Relaxed structures: F-43m NdPdBi(110) on I-42d CuInSe2(110)

3 cells of NdPdBi(110) on 2 of CuInSe2(110), with [1-1-2] along [1-10]; the film is strained by −1.4% and −1.7% in the plane and +1.6% along its normal. The learned potential PET-MAD placed the film on the substrate, for up to three pairs of terminations. DFT then relaxed up to 6 Å on each side of the interface, with the rest of the substrate held and the rest of the film rigid, and the same atoms of each slab alone.

The interface (30 Bi, 22 Cu, 22 In, 30 Nd, 30 Pd and 44 Se atoms), relaxed in r2SCAN+rVV10:
178
Lattice="4.7131 6.689 0 -9.4933 6.689 0 0 0 60.48" pbc="T T F"
Se -6.941 7.616 7.605
Se 0.162 7.616 7.605
Se -2.388 4.078 7.772
Se -4.778 10.767 7.772
In -9.012 6.515 8.477
In -1.908 6.515 8.477
Cu -6.826 9.763 8.493
Cu 0.277 9.763 8.493
Cu -6.184 6.815 9.714
Cu 0.919 6.815 9.714
Se -5.91 4.343 9.817
Se 1.193 4.343 9.817
In -1.187 3.265 9.919
In -3.577 9.954 9.919
Se -3.761 7.378 10.05
Se 3.342 7.378 10.05
Se -7.209 7.451 11.818
Se -0.106 7.451 11.818
In -4.744 3.377 11.941
In 2.359 3.377 11.941
Cu -2.399 6.683 11.925
Cu 4.705 6.683 11.925
Se -2.302 4.273 12.076
Se -4.692 10.962 12.076
Se -1.115 0.937 13.866
Se -3.506 7.626 13.866
Cu -1.195 3.345 13.99
In -5.942 6.689 13.99
In 1.161 6.689 13.99
Cu -3.585 10.034 13.99
Se 1.099 4.08 14.113
Se -1.291 10.769 14.113
Se -2.453 4.08 15.912
Se -4.843 10.769 15.912
In 0 0 16.035
Cu -4.747 3.344 16.035
Cu 2.357 3.344 16.035
In -2.39 6.689 16.035
Se -7.057 7.626 16.159
Se 0.046 7.626 16.159
Se -5.862 4.282 17.957
Se 1.241 4.282 17.957
In -1.195 3.345 18.081
Cu -5.942 6.689 18.081
Cu 1.161 6.689 18.081
In -3.585 10.034 18.081
Se -3.648 7.424 18.204
Se 3.455 7.424 18.204
Se -7.199 7.424 20.003
Se -0.096 7.424 20.003
Cu 0 0 20.127
In -4.747 3.344 20.127
In 2.357 3.344 20.127
Cu -2.39 6.689 20.127
Se -2.31 4.282 20.25
Se -4.701 10.971 20.25
Se -1.115 0.937 22.049
Se -3.506 7.626 22.049
Cu -1.195 3.345 22.172
In -5.942 6.689 22.172
In 1.161 6.689 22.172
Cu -3.585 10.034 22.172
Se 1.099 4.08 22.296
Se -1.291 10.769 22.296
Se -2.628 4.179 23.917
Cu -7.068 9.871 24.101
Se -4.851 10.78 24.095
In 0.004 0.006 24.22
In -2.407 6.779 24.261
Cu -0.163 10.032 24.314
Se -6.998 7.501 24.417
Se 0.074 7.614 24.388
In -1.26 3.468 25.954
Se 1.256 4.1 25.955
Cu 1.188 6.468 26.222
Cu -5.83 6.521 26.325
Se -1.191 10.812 26.345
Se 3.415 7.533 26.351
Se -3.652 7.571 26.439
In -3.712 10.188 26.375
Se -2.686 4.51 27.884
Cu -9.093 7.011 27.931
Cu -2.12 7.043 28.186
In 0.906 3.054 28.398
Se 0.289 6.758 28.415
Se -6.831 7.501 28.366
In 0.016 9.389 28.389
Se -4.782 11.378 28.484
Nd 2.543 5.543 30.4
Nd -6.97 5.367 30.467
Bi -2.298 8.588 30.538
Nd -1.834 5.255 30.579
Bi -1.977 1.976 30.759
Pd -4.557 3.624 30.833
Pd 0.423 3.578 30.881
Pd -4.481 10.312 30.855
Bi -6.716 8.784 30.999
Pd -2.01 6.906 33.043
Bi -4.423 5.293 33.063
Bi 0.364 5.261 33.144
Pd -6.796 6.897 33.076
Pd 2.655 6.909 33.094
Nd 0.309 8.643 33.078
Bi -4.474 11.951 33.106
Nd 0.291 1.88 33.208
Nd -4.348 8.596 33.192
Bi -2.027 1.905 35.545
Pd -4.397 3.587 35.548
Pd 0.338 3.587 35.548
Nd -6.77 5.274 35.546
Nd -2.035 5.274 35.546
Nd 2.701 5.274 35.546
Bi -6.785 8.595 35.545
Bi -2.049 8.595 35.545
Pd -4.42 10.276 35.548
Nd 0.344 1.929 37.987
Bi -4.406 5.25 37.986
Bi 0.329 5.25 37.986
Pd -6.776 6.931 37.989
Pd -2.041 6.931 37.989
Pd 2.695 6.931 37.989
Nd -4.414 8.619 37.987
Nd 0.322 8.619 37.987
Bi -4.428 11.939 37.986
Bi -2.027 1.905 40.427
Pd -4.397 3.587 40.43
Pd 0.338 3.587 40.43
Nd -6.77 5.274 40.428
Nd -2.035 5.274 40.428
Nd 2.701 5.274 40.428
Bi -6.785 8.595 40.427
Bi -2.049 8.595 40.427
Pd -4.42 10.276 40.43
Nd 0.344 1.929 42.869
Bi -4.406 5.25 42.867
Bi 0.329 5.25 42.867
Pd -6.776 6.931 42.871
Pd -2.041 6.931 42.871
Pd 2.695 6.931 42.871
Nd -4.414 8.619 42.869
Nd 0.322 8.619 42.869
Bi -4.428 11.939 42.867
Bi -2.027 1.905 45.308
Pd -4.397 3.587 45.311
Pd 0.338 3.587 45.311
Nd -6.77 5.274 45.309
Nd -2.035 5.274 45.309
Nd 2.701 5.274 45.309
Bi -6.785 8.595 45.308
Bi -2.049 8.595 45.308
Pd -4.42 10.276 45.311
Bi -4.406 5.25 47.749
Bi 0.329 5.25 47.749
Bi -4.428 11.939 47.749
Nd 0.344 1.929 47.75
Pd -6.776 6.931 47.752
Pd -2.041 6.931 47.752
Pd 2.695 6.931 47.752
Nd -4.414 8.619 47.75
Nd 0.322 8.619 47.75
Bi -2.023 1.94 50.204
Pd -4.393 3.575 50.238
Pd 0.342 3.575 50.238
Bi -6.781 8.629 50.204
Bi -2.045 8.629 50.204
Pd -4.416 10.264 50.238
Nd -6.768 5.283 50.254
Nd -2.032 5.283 50.254
Nd 2.703 5.283 50.254
Pd -6.769 6.925 52.476
Pd -2.034 6.925 52.476
Pd 2.702 6.925 52.476
Nd 0.35 1.928 52.687
Nd -4.408 8.617 52.687
Nd 0.327 8.617 52.687
Bi -4.404 5.239 52.766
Bi 0.331 5.239 52.766
Bi -4.426 11.928 52.766

The strained slab of F-43m NdPdBi(110) alone (30 Bi, 30 Nd and 30 Pd atoms), relaxed in r2SCAN+rVV10:
90
Lattice="4.7131 6.689 0 -9.4933 6.689 0 0 0 35.84" pbc="T T F"
Bi -2.091 1.86 6.828
Bi -6.848 8.549 6.828
Bi -2.113 8.549 6.828
Nd -6.831 5.242 7.028
Nd -2.096 5.242 7.028
Nd 2.64 5.242 7.028
Pd -4.46 3.56 7.151
Pd 0.275 3.56 7.151
Pd -4.482 10.249 7.151
Nd 0.287 1.933 9.372
Bi -4.465 5.274 9.401
Bi 0.271 5.274 9.401
Pd -6.833 6.888 9.379
Pd -2.098 6.888 9.379
Pd 2.638 6.888 9.379
Nd -4.471 8.622 9.372
Nd 0.264 8.622 9.372
Bi -4.487 11.963 9.401
Bi -2.086 1.898 11.821
Pd -4.456 3.579 11.824
Pd 0.28 3.579 11.824
Nd -6.829 5.266 11.822
Nd -2.094 5.266 11.822
Nd 2.642 5.266 11.822
Bi -6.844 8.587 11.821
Bi -2.108 8.587 11.821
Pd -4.478 10.268 11.824
Nd 0.285 1.922 14.263
Bi -4.465 5.242 14.262
Bi 0.271 5.242 14.262
Pd -6.835 6.923 14.265
Pd -2.099 6.923 14.265
Pd 2.636 6.923 14.265
Nd -4.472 8.611 14.263
Nd 0.263 8.611 14.263
Bi -4.487 11.931 14.262
Bi -2.086 1.898 16.703
Pd -4.456 3.579 16.706
Pd 0.28 3.579 16.706
Nd -6.829 5.266 16.704
Nd -2.094 5.266 16.704
Nd 2.642 5.266 16.704
Bi -6.844 8.587 16.703
Bi -2.108 8.587 16.703
Pd -4.478 10.268 16.706
Nd 0.285 1.922 19.145
Bi -4.465 5.242 19.143
Bi 0.271 5.242 19.143
Pd -6.835 6.923 19.146
Pd -2.099 6.923 19.146
Pd 2.636 6.923 19.146
Nd -4.472 8.611 19.145
Nd 0.263 8.611 19.145
Bi -4.487 11.931 19.143
Bi -2.086 1.898 21.584
Pd -4.456 3.579 21.587
Pd 0.28 3.579 21.587
Nd -6.829 5.266 21.585
Nd -2.094 5.266 21.585
Nd 2.642 5.266 21.585
Bi -6.844 8.587 21.584
Bi -2.108 8.587 21.584
Pd -4.478 10.268 21.587
Nd 0.285 1.922 24.026
Bi -4.465 5.242 24.025
Bi 0.271 5.242 24.025
Pd -6.835 6.923 24.028
Pd -2.099 6.923 24.028
Pd 2.636 6.923 24.028
Nd -4.472 8.611 24.026
Nd 0.263 8.611 24.026
Bi -4.487 11.931 24.025
Bi -2.082 1.932 26.48
Pd -4.452 3.567 26.514
Pd 0.284 3.567 26.514
Nd -6.826 5.275 26.53
Nd -2.091 5.275 26.53
Nd 2.644 5.275 26.53
Bi -6.84 8.621 26.48
Bi -2.104 8.621 26.48
Pd -4.474 10.256 26.514
Pd -6.828 6.917 28.752
Pd -2.092 6.917 28.752
Pd 2.643 6.917 28.752
Nd 0.291 1.92 28.963
Bi -4.463 5.231 29.042
Bi 0.273 5.231 29.042
Nd -4.467 8.609 28.963
Nd 0.269 8.609 28.963
Bi -4.485 11.92 29.042
